Relaxed point defects in MgSiSc8S10 (P-1)

Each is one defect in a periodic cell, named by the atoms that it adds and removes. Nearby atoms may have rearranged, and its site needn't be the most stable one. Unless it was free, the lattice is the bulk crystal's, which may come from another functional.

One interstitial He atom (HeMg3S30Sc24Si3), relaxed in LDA with the lattice free:
61
Lattice="-3.1573 -5.026 -7.5056 -5.2612 -2.8187 7.5138 -5.1831 10.6608 -7.52" pbc="T T T"
S -7.305 4.499 -12.921
Sc -9.389 5.085 -11.598
Sc -6.252 3.386 -10.866
Sc -6.303 0.05 -9.552
S -8.337 3.971 -9.542
Sc -7.296 6.236 -8.901
S -5.253 2.286 -8.824
S -8.363 0.595 -8.118
Sc -10.45 4.488 -8.146
S -6.227 8.43 -8.131
Si -5.233 -1.092 -7.47
Mg -13.587 2.82 -7.484
Mg -7.308 2.83 -7.474
Si -9.387 6.748 -7.48
Sc -10.453 1.157 -6.792
Sc -4.162 1.16 -6.797
S -6.26 5.068 -6.831
S -5.184 -4.48 -6.137
Sc -7.322 -0.575 -6.052
S -9.365 3.368 -6.123
Sc -5.191 7.262 -6.059
Sc -4.17 -2.23 -5.385
S -6.279 1.687 -5.41
Sc -8.329 5.612 -5.394
He -7.341 -3.88 -4.752
S -9.423 0.024 -4.709
S -3.136 0.028 -4.712
S -7.294 7.87 -4.719
Sc -8.366 2.268 -4.084
S -10.397 6.209 -4.058
S -4.114 6.214 -4.058
S -6.226 -1.606 -4.044
S -9.51 -3.37 -3.365
S -3.197 -3.375 -3.381
Sc -5.22 0.581 -3.351
S -7.355 4.473 -3.393
S -6.286 -5.046 -2.695
S -10.457 2.81 -2.729
S -4.169 2.818 -2.728
Sc -9.422 5.067 -2.055
Sc -5.261 -2.772 -2.044
S -7.312 1.158 -2.03
Sc -8.404 -4.426 -1.377
Sc -6.278 3.429 -1.398
S -4.226 -0.529 -1.309
S -8.378 7.306 -1.32
S -7.332 -2.232 -0.609
Sc -9.431 1.68 -0.644
Sc -3.142 1.683 -0.644
Mg -6.284 0.011 0.035
Si -8.364 3.933 0.033
S -7.366 -5.599 0.69
Sc -3.134 -1.662 0.714
S -5.249 2.269 0.656
S -8.338 0.553 1.384
Sc -6.299 -3.41 1.46
S -5.264 -1.159 2.097
Sc -7.308 2.797 2.121
Sc -7.342 -0.549 3.427
Sc -4.2 -2.253 4.16
S -6.286 -1.662 5.481
